Relaxed structures from a DFT study of Cl at the coincidence interface of Ru(0001) with Al-terminated α-Al2O3(0001)

They can include metastable forms and reference structures, such as a clean host or a free molecule. Learned potentials proposed many of the starting structures, and made any amorphous part.

A slab (Al32ClO48Ru84), relaxed in r2SCAN with the first 28 atoms held:
165
Lattice="8.113 4.684 0 -8.113 4.684 0 0 0 35.43" pbc="T T F"
O 1.324 0.843 13.208
O 0.068 3.117 13.208
O 2.665 3.068 13.208
O -2.732 3.185 13.208
O 5.381 3.185 13.208
O -1.392 5.41 13.208
O 6.721 5.41 13.208
O -3.989 5.459 13.208
O 1.324 5.527 13.208
O 4.124 5.459 13.208
O 0.068 7.801 13.208
O 2.665 7.752 13.208
Al -1.352 2.343 13.822
Al -5.409 4.685 13.822
Al 2.704 4.685 13.822
Al -1.352 7.027 13.822
Ru 0.008 1.559 16.278
Ru 2.703 1.57 16.278
Ru -4.049 3.901 16.278
Ru -1.353 3.912 16.278
Ru 1.346 3.899 16.278
Ru 4.064 3.901 16.278
Ru 6.76 3.912 16.278
Ru -2.711 6.241 16.278
Ru 0.008 6.243 16.278
Ru 5.402 6.241 16.278
Ru 2.703 6.254 16.278
Ru 1.346 8.583 16.278
Cl 4.055 2.342 3.89
Al 4.056 2.343 6.024
Al -8.107 4.682 6.444
Al -0.001 4.691 6.444
Al 4.052 7.023 6.444
O 2.656 1.583 6.747
O 0.049 1.661 6.689
O 1.413 3.822 6.696
O -1.463 3.897 6.689
O 4.099 3.935 6.747
O 6.659 3.892 6.695
O -4.016 3.998 6.696
O -2.698 6.194 6.747
O 2.598 6.216 6.689
O 5.47 6.154 6.689
O 0.027 6.353 6.689
O 1.431 8.511 6.689
Al -1.352 2.343 7.589
Al -5.395 4.702 7.59
Al 2.713 4.665 7.59
Al -1.374 7.029 7.59
Al 1.374 2.345 7.847
Al -2.717 4.703 7.847
Al 5.4 4.664 7.847
Al 1.352 7.027 7.851
O -1.355 0.885 8.86
O -2.614 3.074 8.86
O -0.088 3.07 8.86
O -5.411 3.224 8.861
O 2.69 3.24 8.893
O -6.671 5.416 8.865
O -4.15 5.395 8.893
O 1.44 5.418 8.861
O 3.968 5.412 8.865
O -1.354 5.569 8.865
O -2.596 7.762 8.893
O -0.085 7.755 8.861
Al 0 0.001 9.729
Al -4.056 2.342 9.729
Al 4.056 2.343 9.71
Al 0 4.685 9.729
Al -1.352 2.343 10.187
Al -5.408 4.684 10.192
Al 2.703 4.685 10.192
Al -1.351 7.028 10.192
O 0.009 1.456 11.061
O 2.79 1.624 11.065
O -4.048 3.793 11.066
O 4.067 3.799 11.065
O -1.265 3.965 11.061
O 1.252 3.952 11.065
O 6.853 3.967 11.065
O 0.009 6.14 11.063
O -2.801 6.29 11.065
O 2.792 6.307 11.063
O 5.312 6.291 11.061
O 1.256 8.633 11.063
Al 1.352 2.343 12.038
Al -2.705 4.685 12.038
Al 5.409 4.684 12.038
Al 1.352 7.027 12.039
Al 0 0.001 12.31
Al -4.056 2.342 12.31
Al 4.057 2.343 12.304
Al -0.001 4.685 12.31
Ru 0.001 0.001 18.329
Ru -4.055 2.343 18.329
Ru -1.351 2.343 18.305
Ru 1.353 2.343 18.332
Ru 4.058 2.343 18.329
Ru -5.408 4.685 18.305
Ru -2.703 4.685 18.332
Ru 0.001 4.685 18.329
Ru 2.705 4.685 18.305
Ru 5.41 4.685 18.332
Ru -1.351 7.027 18.305
Ru 1.353 7.027 18.332
Ru -2.704 1.561 20.46
Ru 0.001 1.561 20.46
Ru 2.704 1.562 20.46
Ru -6.761 3.903 20.46
Ru -4.056 3.903 20.46
Ru -1.352 3.904 20.46
Ru 1.352 3.903 20.46
Ru 4.057 3.903 20.46
Ru 6.761 3.904 20.46
Ru -2.704 6.245 20.46
Ru 0.001 6.245 20.46
Ru 2.704 6.246 20.46
Ru -4.055 2.342 22.601
Ru -1.351 2.342 22.598
Ru 1.354 2.342 22.601
Ru 4.058 2.342 22.601
Ru -8.112 4.684 22.6
Ru -5.407 4.684 22.598
Ru -2.703 4.684 22.601
Ru 0.001 4.684 22.6
Ru 2.706 4.684 22.598
Ru 5.41 4.684 22.601
Ru -1.351 7.026 22.598
Ru 1.354 7.026 22.601
Ru -2.702 1.561 24.738
Ru 0.002 1.561 24.738
Ru -6.759 3.903 24.738
Ru -4.055 3.903 24.738
Ru -1.35 3.903 24.738
Ru 1.354 3.903 24.738
Ru 4.058 3.903 24.738
Ru -5.407 6.245 24.738
Ru -2.702 6.245 24.738
Ru 0.001 6.245 24.738
Ru 2.706 6.245 24.738
Ru -1.35 8.587 24.738
Ru -4.052 2.343 26.875
Ru -1.348 2.343 26.873
Ru 1.356 2.343 26.875
Ru -8.109 4.685 26.875
Ru -5.404 4.685 26.873
Ru -2.7 4.685 26.875
Ru 0.004 4.685 26.875
Ru 2.709 4.685 26.873
Ru 5.413 4.685 26.875
Ru -4.052 7.027 26.875
Ru -1.348 7.027 26.873
Ru 1.356 7.027 26.875
Ru -2.7 1.562 28.919
Ru 0.005 1.562 28.919
Ru -6.756 3.904 28.919
Ru -4.052 3.904 28.919
Ru -1.348 3.904 28.919
Ru 1.357 3.904 28.919
Ru 4.061 3.904 28.919
Ru -5.404 6.246 28.919
Ru -2.7 6.246 28.919
Ru 0.005 6.246 28.919
Ru 2.709 6.246 28.919
Ru -1.348 8.588 28.919
